Relaxed structures from a DFT study of W substituting for Al at the Σ5 (310)[001] symmetric tilt grain boundary in CsCl-type RuAl

They can include metastable forms and reference structures, such as a clean host or a free molecule. Learned potentials proposed many of the starting structures, and made any amorphous part.

A periodic cell (Al77Ru78W), relaxed in r2SCAN with the first 24 atoms held:
156
Lattice="8.9491 0 0 0 9.4332 0 0 0 25.0331" pbc="T T T"
Ru 1.492 8.683 0.612
Ru 4.475 8.683 0.612
Ru 7.458 8.683 0.612
Al 0 4.099 0.861
Al 2.983 4.099 0.861
Al 5.966 4.099 0.861
Ru 1.492 5.923 1.692
Ru 4.475 5.923 1.692
Ru 7.458 5.923 1.692
Al 0 0.98 1.961
Al 2.983 0.98 1.961
Al 5.966 0.98 1.961
Al 0 8.631 23.527
Al 2.983 8.631 23.527
Al 5.966 8.631 23.527
Ru 1.492 3.82 23.87
Ru 4.475 3.82 23.87
Ru 7.458 3.82 23.87
Al 0 1.786 24.472
Al 2.983 1.786 24.472
Al 5.966 1.786 24.472
Ru 0 6.539 24.729
Ru 2.983 6.539 24.729
Ru 5.966 6.539 24.729
Ru 1.491 2.956 2.534
Ru 4.475 2.957 2.532
Ru 7.458 2.956 2.534
Al 0 7.748 2.632
Al 2.983 7.748 2.632
Al 5.967 7.748 2.632
Al 0 4.809 3.613
Al 2.979 4.813 3.606
Al 5.971 4.813 3.607
Ru 1.493 0.099 3.681
Ru 4.475 0.097 3.68
Ru 7.457 0.098 3.681
Al 0 2.023 4.531
Al 2.984 2.025 4.525
Al 5.966 2.025 4.525
Ru 1.49 6.712 4.487
Ru 4.475 6.713 4.483
Ru 7.459 6.712 4.487
Ru 4.475 3.875 5.449
Ru 1.494 3.867 5.464
Ru 7.457 3.867 5.465
Al 0.001 8.541 5.539
Al 2.982 8.542 5.543
Al 5.968 8.542 5.543
Ru 1.498 1.035 6.423
Ru 4.476 1.033 6.415
Ru 7.454 1.035 6.423
Al 0.001 5.776 6.375
Al 2.98 5.777 6.364
Al 5.971 5.777 6.364
Al 0.001 2.901 7.335
Al 3.018 2.907 7.331
Al 5.933 2.907 7.331
Ru 1.496 7.604 7.412
Ru 4.475 7.604 7.396
Ru 7.455 7.604 7.412
Al 0.002 0.064 8.226
Ru 1.493 4.791 8.249
Ru 4.476 4.811 8.233
Ru 7.459 4.791 8.249
Al 3.014 0.085 8.276
Al 5.938 0.085 8.276
Ru 1.51 1.953 9.266
Ru 7.443 1.952 9.265
Al 0.002 6.581 9.288
Al 2.998 6.586 9.28
Al 5.953 6.587 9.28
Ru 4.477 1.983 9.366
Al 0.002 3.913 10.025
Al 2.992 3.938 10.01
Al 5.961 3.938 10.01
Ru 1.486 8.484 10.19
Ru 4.476 8.479 10.19
Ru 7.467 8.483 10.189
Al 2.994 0.814 11.032
Al 5.96 0.813 11.031
W 0.001 0.927 10.956
Ru 1.491 5.615 11.341
Ru 4.476 5.6 11.334
Ru 7.462 5.615 11.341
Al 0.002 7.634 11.983
Al 3.006 7.632 11.964
Al 5.946 7.632 11.964
Ru 3.037 2.918 12.222
Ru 5.914 2.918 12.222
Ru 0.002 2.945 12.282
Ru 1.483 0.76 13.143
Ru 7.472 0.762 13.144
Ru 4.478 0.744 13.162
Al 2.993 5.347 13.389
Al 5.96 5.347 13.389
Al 0.003 5.368 13.414
Ru 1.514 3.536 14.248
Ru 4.476 3.514 14.25
Ru 7.439 3.537 14.248
Al 0.002 8.459 14.499
Al 2.984 8.454 14.494
Al 5.971 8.455 14.493
Ru 1.498 6.486 15.088
Ru 4.477 6.485 15.086
Ru 7.455 6.485 15.087
Al 0.002 1.7 15.176
Al 2.984 1.687 15.176
Al 5.969 1.687 15.177
Al 0.002 4.633 16.158
Al 2.989 4.64 16.166
Al 5.964 4.639 16.166
Ru 1.493 9.338 16.222
Ru 4.477 9.335 16.22
Ru 7.461 9.338 16.222
Ru 1.495 2.727 17.024
Ru 4.476 2.724 17.022
Ru 7.458 2.727 17.024
Al 0.002 7.407 17.071
Al 2.985 7.409 17.074
Al 5.968 7.409 17.074
Ru 1.492 5.567 18.027
Ru 4.476 5.568 18.028
Ru 7.461 5.567 18.027
Al 0.002 0.889 18.08
Al 2.985 0.887 18.079
Al 5.968 0.887 18.079
Al 0.001 3.643 18.902
Al 2.985 3.643 18.903
Al 5.966 3.643 18.902
Ru 1.492 8.396 18.96
Ru 4.476 8.396 18.96
Ru 7.459 8.396 18.96
Ru 1.492 1.812 19.938
Ru 4.475 1.812 19.938
Ru 7.458 1.813 19.938
Al 0.001 6.547 19.922
Al 2.984 6.548 19.921
Al 5.967 6.548 19.922
Ru 1.492 4.61 20.769
Ru 4.475 4.611 20.769
Ru 7.458 4.61 20.769
Al 0.001 9.321 20.826
Al 2.983 9.321 20.825
Al 5.967 9.321 20.825
Al 0.001 2.828 21.824
Al 2.984 2.828 21.824
Al 5.966 2.828 21.824
Ru 1.492 7.45 21.876
Ru 7.458 7.45 21.876
Ru 4.475 7.45 21.876
Al 0 5.488 22.536
Al 2.984 5.489 22.536
Al 5.966 5.489 22.536
Ru 1.492 0.954 22.704
Ru 4.475 0.953 22.704
Ru 7.458 0.954 22.704

A slab (Al77Ru78W, net moment 4.2 μB), relaxed in r2SCAN with the first 24 atoms held:
156
Lattice="8.9491 0 0 0 9.4332 0 0 0 37.64" pbc="T T F"
Al 0.002 8.624 17.707
Al 2.985 8.624 17.707
Al 5.968 8.624 17.707
Ru 1.493 3.805 18.046
Ru 4.476 3.805 18.046
Ru 7.459 3.805 18.046
Al 0.002 1.776 18.647
Al 2.985 1.776 18.647
Al 5.968 1.776 18.647
Ru 0.002 6.536 18.913
Ru 2.985 6.536 18.913
Ru 5.968 6.536 18.913
Ru 1.493 8.679 19.827
Ru 4.476 8.679 19.827
Ru 7.459 8.679 19.827
Al 0.002 4.094 20.071
Al 2.985 4.094 20.071
Al 5.968 4.094 20.071
Ru 1.493 5.921 20.908
Ru 4.476 5.921 20.908
Ru 7.459 5.921 20.908
Al 0.002 0.979 21.171
Al 2.985 0.979 21.171
Al 5.968 0.979 21.171
Ru 0.004 2.755 6.495
Ru 2.986 2.755 6.495
Ru 5.969 2.755 6.495
Ru 1.495 0.966 7.483
Ru 4.477 0.966 7.483
Ru 7.461 0.966 7.483
Al 0.002 5.385 7.596
Al 2.985 5.385 7.596
Al 5.968 5.385 7.596
Ru 1.494 3.553 8.396
Ru 4.476 3.553 8.396
Ru 7.46 3.553 8.396
Al 0.002 8.409 8.424
Al 2.985 8.409 8.424
Al 5.968 8.409 8.424
Ru 1.494 6.486 9.228
Ru 4.477 6.487 9.228
Ru 7.46 6.487 9.228
Al 0.002 1.702 9.443
Al 2.985 1.702 9.443
Al 5.968 1.702 9.442
Al 0.002 4.645 10.338
Al 2.985 4.645 10.338
Al 5.968 4.645 10.338
Ru 1.494 9.276 10.314
Ru 4.477 9.276 10.314
Ru 7.46 9.276 10.314
Ru 1.493 2.734 11.223
Ru 4.476 2.734 11.223
Ru 7.459 2.733 11.223
Al 0.002 7.401 11.211
Al 2.985 7.401 11.211
Al 5.968 7.401 11.211
Al 0.002 0.843 12.194
Al 2.985 0.843 12.194
Al 5.968 0.843 12.194
Ru 1.493 5.556 12.201
Ru 4.476 5.556 12.201
Ru 7.459 5.556 12.201
Al 0.001 3.638 13.1
Al 2.984 3.638 13.101
Al 5.968 3.638 13.1
Ru 1.493 8.38 13.116
Ru 4.476 8.38 13.116
Ru 7.459 8.38 13.116
Ru 1.493 1.782 14.085
Ru 4.476 1.782 14.085
Ru 7.459 1.782 14.085
Al 0.001 6.536 14.093
Al 2.984 6.536 14.093
Al 5.968 6.536 14.093
Ru 1.493 4.602 14.955
Ru 4.476 4.602 14.955
Ru 7.459 4.602 14.955
Al 0.002 9.305 14.993
Al 2.985 9.305 14.993
Al 5.968 9.305 14.993
Al 0.002 2.809 15.983
Al 2.985 2.809 15.983
Al 5.968 2.809 15.983
Ru 1.493 7.439 16.049
Ru 4.476 7.44 16.049
Ru 7.459 7.439 16.049
Al 0.001 5.479 16.721
Al 2.984 5.479 16.721
Al 5.967 5.479 16.721
Ru 1.493 0.942 16.872
Ru 4.476 0.942 16.872
Ru 7.46 0.942 16.872
Ru 1.492 2.96 21.763
Ru 4.477 2.959 21.756
Ru 7.461 2.96 21.763
Al 0.002 7.741 21.862
Al 2.983 7.743 21.857
Al 5.969 7.743 21.857
Al 0.001 4.816 22.833
Al 2.981 4.814 22.835
Al 5.971 4.814 22.835
Ru 1.492 0.104 22.893
Ru 4.476 0.106 22.885
Ru 7.46 0.104 22.893
Ru 1.493 6.715 23.728
Ru 4.476 6.709 23.714
Ru 7.458 6.715 23.729
Al 0.001 2.022 23.763
Al 2.983 2.022 23.754
Al 5.97 2.022 23.755
Ru 1.493 3.869 24.705
Ru 4.476 3.866 24.687
Ru 7.459 3.87 24.705
Al 0.002 8.565 24.745
Al 3.002 8.562 24.733
Al 5.951 8.563 24.733
Ru 4.476 1.026 25.648
Al 0.002 5.776 25.596
Al 2.995 5.778 25.607
Al 5.958 5.777 25.607
Ru 1.498 1.027 25.658
Ru 7.456 1.027 25.659
Al 0.003 2.889 26.593
Al 3.005 2.882 26.581
Al 5.947 2.881 26.58
Ru 1.499 7.645 26.613
Ru 4.477 7.638 26.616
Ru 7.455 7.645 26.613
Al 0.003 0.104 27.55
Al 5.96 0.097 27.55
Ru 1.495 4.784 27.474
Ru 4.477 4.801 27.46
Ru 7.457 4.783 27.474
Al 2.994 0.096 27.55
W 0.002 6.606 28.45
Al 3.008 6.653 28.475
Al 5.946 6.653 28.475
Ru 1.498 2.018 28.563
Ru 4.477 2.014 28.55
Ru 7.456 2.018 28.562
Al 0.002 3.862 29.403
Al 3.008 3.898 29.353
Al 5.946 3.898 29.353
Ru 1.496 8.563 29.505
Ru 4.478 8.574 29.51
Ru 7.458 8.562 29.503
Al 0.002 0.951 30.19
Al 2.997 0.971 30.187
Al 5.958 0.97 30.188
Ru 1.496 5.686 30.352
Ru 4.477 5.689 30.354
Ru 7.46 5.686 30.351
Al 0.002 7.465 31.197
Al 3.001 7.46 31.164
Al 5.953 7.459 31.164

A slab (Al77Ru78W, net moment 2.3 μB), relaxed in r2SCAN with the first 24 atoms held:
156
Lattice="8.9491 0 0 0 9.4332 0 0 0 37.64" pbc="T T F"
Al 0.002 8.624 17.707
Al 2.985 8.624 17.707
Al 5.968 8.624 17.707
Ru 1.493 3.805 18.046
Ru 4.476 3.805 18.046
Ru 7.459 3.805 18.046
Al 0.002 1.776 18.647
Al 2.985 1.776 18.647
Al 5.968 1.776 18.647
Ru 0.002 6.536 18.913
Ru 2.985 6.536 18.913
Ru 5.968 6.536 18.913
Ru 1.493 8.679 19.827
Ru 4.476 8.679 19.827
Ru 7.459 8.679 19.827
Al 0.002 4.094 20.071
Al 2.985 4.094 20.071
Al 5.968 4.094 20.071
Ru 1.493 5.921 20.908
Ru 4.476 5.921 20.908
Ru 7.459 5.921 20.908
Al 0.002 0.979 21.171
Al 2.985 0.979 21.171
Al 5.968 0.979 21.171
Ru 0.003 2.8 6.438
Ru 3.01 2.811 6.458
Ru 5.944 2.812 6.458
Ru 1.497 1.001 7.484
Ru 4.477 1.016 7.471
Ru 7.456 1.002 7.484
Al 0.001 5.379 7.569
Al 2.988 5.391 7.57
Al 5.963 5.39 7.569
Ru 1.49 3.555 8.389
Ru 4.475 3.568 8.391
Ru 7.461 3.554 8.39
Al 0.002 8.388 8.352
Al 3.008 8.414 8.376
Al 5.944 8.414 8.376
Ru 1.498 6.503 9.201
Ru 4.476 6.487 9.213
Ru 7.455 6.502 9.201
Al 3.008 1.715 9.43
Al 5.944 1.715 9.43
W 0.002 1.652 9.482
Al 2.985 4.649 10.322
Al 5.967 4.649 10.322
Al 0.001 4.661 10.317
Ru 1.5 9.262 10.299
Ru 4.476 9.273 10.294
Ru 7.452 9.262 10.298
Ru 1.494 2.728 11.234
Ru 4.476 2.738 11.222
Ru 7.458 2.727 11.235
Al 0.002 7.379 11.204
Al 3.01 7.372 11.213
Al 5.942 7.372 11.213
Al 0.002 0.824 12.24
Al 3.006 0.836 12.198
Al 5.947 0.836 12.198
Ru 1.495 5.543 12.187
Ru 4.476 5.542 12.198
Ru 7.457 5.543 12.188
Al 0.002 3.647 13.114
Al 3.003 3.645 13.124
Al 5.948 3.645 13.125
Ru 1.499 8.373 13.098
Ru 4.476 8.373 13.118
Ru 7.453 8.373 13.098
Ru 1.498 1.786 14.079
Ru 4.476 1.778 14.094
Ru 7.453 1.786 14.079
Al 0.002 6.535 14.081
Al 2.984 6.531 14.089
Al 5.968 6.531 14.089
Ru 1.492 4.604 14.958
Ru 4.476 4.607 14.971
Ru 7.459 4.604 14.958
Al 0.001 9.305 14.987
Al 2.981 9.302 14.988
Al 5.971 9.302 14.988
Al 0.001 2.807 15.978
Al 2.983 2.811 15.986
Al 5.969 2.811 15.987
Ru 1.492 7.443 16.042
Ru 7.461 7.443 16.042
Ru 4.476 7.44 16.051
Al 0.002 5.482 16.72
Al 2.979 5.484 16.724
Al 5.973 5.484 16.724
Ru 1.494 0.942 16.871
Ru 4.476 0.941 16.873
Ru 7.46 0.942 16.871
Ru 1.493 2.96 21.757
Ru 4.476 2.96 21.757
Ru 7.46 2.96 21.757
Al 0.002 7.744 21.86
Al 2.985 7.744 21.86
Al 5.967 7.744 21.86
Al 0.002 4.818 22.831
Al 2.985 4.818 22.831
Al 5.968 4.818 22.831
Ru 1.493 0.104 22.896
Ru 4.476 0.104 22.896
Ru 7.459 0.104 22.896
Ru 1.493 6.716 23.721
Ru 4.476 6.716 23.721
Ru 7.459 6.716 23.721
Al 0.002 2.025 23.753
Al 2.985 2.025 23.753
Al 5.968 2.025 23.753
Ru 1.494 3.871 24.693
Ru 4.477 3.871 24.693
Ru 7.46 3.871 24.692
Al 0.002 8.561 24.753
Al 2.985 8.561 24.753
Al 5.968 8.561 24.753
Al 0.003 5.782 25.607
Al 2.986 5.782 25.607
Al 5.969 5.782 25.607
Ru 1.494 1.042 25.653
Ru 4.477 1.042 25.653
Ru 7.46 1.042 25.653
Al 0.003 2.914 26.589
Al 2.986 2.914 26.589
Al 5.969 2.914 26.589
Ru 1.494 7.639 26.611
Ru 4.477 7.639 26.611
Ru 7.46 7.639 26.611
Al 0.004 0.091 27.541
Al 2.987 0.091 27.541
Al 5.97 0.091 27.541
Ru 1.495 4.81 27.464
Ru 4.478 4.81 27.464
Ru 7.461 4.81 27.464
Ru 1.496 2.013 28.548
Ru 4.479 2.013 28.548
Ru 7.462 2.013 28.548
Al 0.003 6.653 28.464
Al 2.986 6.653 28.464
Al 5.969 6.653 28.464
Al 0.003 3.894 29.334
Al 2.986 3.894 29.334
Al 5.97 3.894 29.334
Ru 1.495 8.554 29.495
Ru 4.479 8.554 29.495
Ru 7.462 8.554 29.495
Al 0.003 0.944 30.169
Al 2.986 0.944 30.169
Al 5.969 0.944 30.169
Ru 1.496 5.667 30.341
Ru 4.479 5.667 30.341
Ru 7.462 5.667 30.341
Al 0.003 7.441 31.14
Al 2.986 7.441 31.14
Al 5.969 7.441 31.14

A slab (Al77Ru78W, net moment 3.8 μB), relaxed in r2SCAN with the first 24 atoms held:
156
Lattice="8.9491 0 0 0 9.4332 0 0 0 37.64" pbc="T T F"
Al 0.002 8.624 17.707
Al 2.985 8.624 17.707
Al 5.968 8.624 17.707
Ru 1.493 3.805 18.046
Ru 4.476 3.805 18.046
Ru 7.459 3.805 18.046
Al 0.002 1.776 18.647
Al 2.985 1.776 18.647
Al 5.968 1.776 18.647
Ru 0.002 6.536 18.913
Ru 2.985 6.536 18.913
Ru 5.968 6.536 18.913
Ru 1.493 8.679 19.827
Ru 4.476 8.679 19.827
Ru 7.459 8.679 19.827
Al 0.002 4.094 20.071
Al 2.985 4.094 20.071
Al 5.968 4.094 20.071
Ru 1.493 5.921 20.908
Ru 4.476 5.921 20.908
Ru 7.459 5.921 20.908
Al 0.002 0.979 21.171
Al 2.985 0.979 21.171
Al 5.968 0.979 21.171
Ru 0.004 2.768 6.499
Ru 2.99 2.771 6.486
Ru 5.965 2.77 6.485
Ru 1.489 0.945 7.501
Ru 7.466 0.945 7.503
Ru 4.477 0.995 7.462
Al 0.002 5.388 7.544
Al 3 5.375 7.575
Al 5.952 5.373 7.575
Ru 1.496 3.577 8.398
Ru 4.476 3.554 8.403
Ru 7.458 3.577 8.398
W 0.002 8.426 8.436
Al 3.012 8.393 8.359
Al 5.94 8.394 8.36
Ru 1.494 6.484 9.219
Ru 4.477 6.479 9.213
Ru 7.46 6.484 9.217
Al 0.002 1.749 9.438
Al 2.998 1.712 9.44
Al 5.955 1.713 9.441
Al 0.002 4.627 10.344
Al 5.95 4.62 10.35
Ru 1.485 9.259 10.273
Ru 4.476 9.271 10.296
Ru 7.469 9.259 10.274
Al 3.003 4.621 10.35
Ru 1.5 2.711 11.223
Ru 4.476 2.721 11.235
Ru 7.453 2.711 11.224
Al 0.001 7.38 11.24
Al 3.001 7.396 11.215
Al 5.952 7.396 11.215
Al 0.002 0.841 12.198
Al 3.006 0.843 12.215
Al 5.947 0.843 12.215
Ru 1.495 5.552 12.188
Ru 4.476 5.553 12.204
Ru 7.457 5.551 12.188
Al 0.002 3.634 13.093
Al 2.983 3.635 13.104
Al 5.969 3.635 13.104
Ru 1.493 8.382 13.098
Ru 4.476 8.373 13.12
Ru 7.459 8.381 13.098
Ru 1.492 1.78 14.088
Ru 4.476 1.786 14.101
Ru 7.46 1.78 14.087
Al 0.002 6.532 14.09
Al 2.981 6.534 14.091
Al 5.972 6.535 14.091
Ru 1.492 4.601 14.954
Ru 4.476 4.601 14.958
Ru 7.46 4.601 14.954
Al 0.001 9.302 14.987
Al 2.984 9.302 14.992
Al 5.969 9.302 14.991
Al 0.002 2.808 15.982
Al 2.981 2.812 15.988
Al 5.972 2.812 15.988
Ru 1.492 7.442 16.045
Ru 4.476 7.44 16.05
Ru 7.46 7.442 16.045
Al 0.002 5.481 16.719
Al 2.983 5.481 16.72
Al 5.969 5.481 16.72
Ru 1.493 0.941 16.873
Ru 4.476 0.943 16.873
Ru 7.46 0.941 16.873
Ru 1.493 2.96 21.758
Ru 4.476 2.96 21.757
Ru 7.459 2.96 21.758
Al 0.001 7.744 21.859
Al 2.984 7.744 21.859
Al 5.968 7.744 21.859
Al 0.002 4.818 22.831
Al 2.985 4.818 22.831
Al 5.968 4.818 22.831
Ru 1.493 0.104 22.896
Ru 4.476 0.104 22.896
Ru 7.459 0.104 22.896
Ru 1.493 6.716 23.72
Ru 4.476 6.716 23.72
Ru 7.459 6.716 23.721
Al 0.002 2.025 23.753
Al 2.985 2.025 23.753
Al 5.968 2.025 23.753
Ru 1.494 3.871 24.693
Ru 4.477 3.871 24.693
Ru 7.46 3.871 24.693
Al 0.002 8.561 24.753
Al 2.985 8.561 24.753
Al 5.968 8.561 24.753
Al 0.003 5.782 25.606
Al 2.986 5.782 25.606
Al 5.969 5.782 25.606
Ru 1.494 1.042 25.653
Ru 4.477 1.042 25.653
Ru 7.46 1.042 25.653
Al 0.003 2.914 26.589
Al 2.986 2.914 26.589
Al 5.969 2.914 26.589
Ru 1.494 7.639 26.611
Ru 4.477 7.639 26.611
Ru 7.46 7.639 26.611
Al 0.004 0.091 27.541
Al 2.987 0.091 27.541
Al 5.97 0.091 27.541
Ru 1.495 4.809 27.464
Ru 4.478 4.809 27.464
Ru 7.461 4.809 27.464
Ru 1.496 2.013 28.548
Ru 4.479 2.013 28.548
Ru 7.462 2.013 28.548
Al 0.003 6.653 28.464
Al 2.986 6.653 28.464
Al 5.969 6.653 28.464
Al 0.004 3.894 29.334
Al 2.986 3.894 29.334
Al 5.97 3.894 29.334
Ru 1.496 8.554 29.495
Ru 4.479 8.554 29.495
Ru 7.462 8.554 29.495
Al 0.003 0.944 30.169
Al 2.986 0.944 30.169
Al 5.969 0.944 30.169
Ru 1.496 5.667 30.341
Ru 4.479 5.667 30.341
Ru 7.462 5.667 30.341
Al 0.003 7.44 31.14
Al 2.986 7.44 31.14
Al 5.969 7.44 31.14

A slab (Al77Ru78W, net moment 1.6 μB), relaxed in r2SCAN with the first 24 atoms held:
156
Lattice="8.9491 0 0 0 9.4332 0 0 0 37.64" pbc="T T F"
Al 0.002 8.624 17.707
Al 2.985 8.624 17.707
Al 5.968 8.624 17.707
Ru 1.493 3.805 18.046
Ru 4.476 3.805 18.046
Ru 7.459 3.805 18.046
Al 0.002 1.776 18.647
Al 2.985 1.776 18.647
Al 5.968 1.776 18.647
Ru 0.002 6.536 18.913
Ru 2.985 6.536 18.913
Ru 5.968 6.536 18.913
Ru 1.493 8.679 19.827
Ru 4.476 8.679 19.827
Ru 7.459 8.679 19.827
Al 0.002 4.094 20.071
Al 2.985 4.094 20.071
Al 5.968 4.094 20.071
Ru 1.493 5.921 20.908
Ru 4.476 5.921 20.908
Ru 7.459 5.921 20.908
Al 0.002 0.979 21.171
Al 2.985 0.979 21.171
Al 5.968 0.979 21.171
Ru 0.003 2.746 6.478
Ru 3.014 2.726 6.491
Ru 5.941 2.726 6.491
Ru 4.478 0.941 7.481
Ru 1.49 0.951 7.491
Ru 7.467 0.951 7.491
Al 0.002 5.388 7.608
Al 2.978 5.396 7.607
Al 5.975 5.396 7.608
Ru 1.495 3.554 8.385
Ru 4.477 3.56 8.378
Ru 7.459 3.554 8.384
Al 0.003 8.408 8.427
Al 2.979 8.403 8.436
Al 5.975 8.403 8.436
Ru 1.492 6.488 9.236
Ru 4.477 6.487 9.233
Ru 7.463 6.488 9.236
Al 0.003 1.703 9.437
Al 2.983 1.701 9.435
Al 5.971 1.701 9.435
Al 0.002 4.638 10.334
Al 2.983 4.641 10.336
Al 5.971 4.641 10.336
Ru 1.493 9.277 10.32
Ru 4.477 9.277 10.316
Ru 7.462 9.277 10.32
Ru 1.494 2.733 11.219
Ru 4.477 2.733 11.215
Ru 7.459 2.732 11.219
Al 0.002 7.402 11.218
Al 2.985 7.402 11.216
Al 5.969 7.402 11.216
Al 0.002 0.844 12.197
Al 2.986 0.844 12.194
Al 5.967 0.844 12.194
Ru 1.493 5.554 12.2
Ru 4.476 5.556 12.198
Ru 7.46 5.554 12.2
Al 0.002 3.637 13.098
Al 2.986 3.637 13.097
Al 5.967 3.637 13.097
Ru 1.494 8.38 13.118
Ru 4.476 8.38 13.117
Ru 7.459 8.38 13.118
Ru 1.494 1.783 14.085
Ru 4.476 1.784 14.084
Ru 7.458 1.783 14.085
Al 0.002 6.535 14.093
Al 2.985 6.535 14.092
Al 5.967 6.535 14.092
Ru 1.493 4.601 14.954
Ru 4.476 4.601 14.954
Ru 7.459 4.601 14.954
Al 0.002 9.306 14.994
Al 2.985 9.306 14.994
Al 5.968 9.306 14.994
Al 0.002 2.809 15.983
Al 2.985 2.809 15.983
Al 5.968 2.809 15.983
Ru 1.493 7.439 16.049
Ru 4.476 7.439 16.049
Ru 7.459 7.439 16.049
Al 0.001 5.479 16.72
Al 2.985 5.479 16.72
Al 5.968 5.479 16.72
Ru 1.494 0.942 16.872
Ru 4.476 0.942 16.872
Ru 7.46 0.942 16.872
Ru 1.492 2.96 21.763
Ru 4.477 2.959 21.756
Ru 7.461 2.96 21.763
Al 0.002 7.741 21.862
Al 2.983 7.743 21.858
Al 5.969 7.743 21.858
Al 0.002 4.816 22.833
Al 2.981 4.815 22.835
Al 5.971 4.815 22.834
Ru 1.493 0.104 22.893
Ru 4.476 0.106 22.886
Ru 7.46 0.104 22.893
Ru 1.493 6.716 23.729
Ru 4.476 6.71 23.714
Ru 7.458 6.715 23.729
Al 0.002 2.023 23.762
Al 2.983 2.023 23.754
Al 5.97 2.022 23.755
Ru 1.493 3.87 24.705
Ru 4.476 3.867 24.688
Ru 7.459 3.871 24.705
Al 0.002 8.565 24.746
Al 3.002 8.563 24.733
Al 5.951 8.564 24.733
Ru 4.476 1.028 25.648
Al 0.002 5.777 25.596
Al 2.995 5.779 25.608
Al 5.958 5.779 25.608
Ru 1.497 1.028 25.658
Ru 7.457 1.028 25.659
Al 0.003 2.89 26.593
Al 3.005 2.883 26.581
Al 5.947 2.882 26.58
Ru 1.499 7.646 26.615
Ru 4.477 7.638 26.617
Ru 7.455 7.646 26.614
Al 0.003 0.106 27.55
Ru 1.496 4.785 27.474
Ru 4.477 4.802 27.461
Ru 7.458 4.784 27.474
Al 2.994 0.097 27.55
Al 5.96 0.098 27.55
Ru 4.478 2.014 28.55
W 0.003 6.606 28.452
Al 3.007 6.654 28.476
Al 5.947 6.654 28.476
Ru 1.499 2.019 28.562
Ru 7.456 2.019 28.562
Al 0.002 3.862 29.403
Al 3.008 3.899 29.354
Al 5.946 3.899 29.354
Ru 1.495 8.565 29.506
Ru 4.478 8.575 29.511
Ru 7.46 8.565 29.505
Al 0.002 0.954 30.19
Al 2.997 0.972 30.187
Al 5.958 0.972 30.188
Ru 1.496 5.685 30.354
Ru 4.477 5.69 30.355
Ru 7.46 5.686 30.353
Al 0.003 7.465 31.198
Al 3.001 7.46 31.164
Al 5.953 7.459 31.164
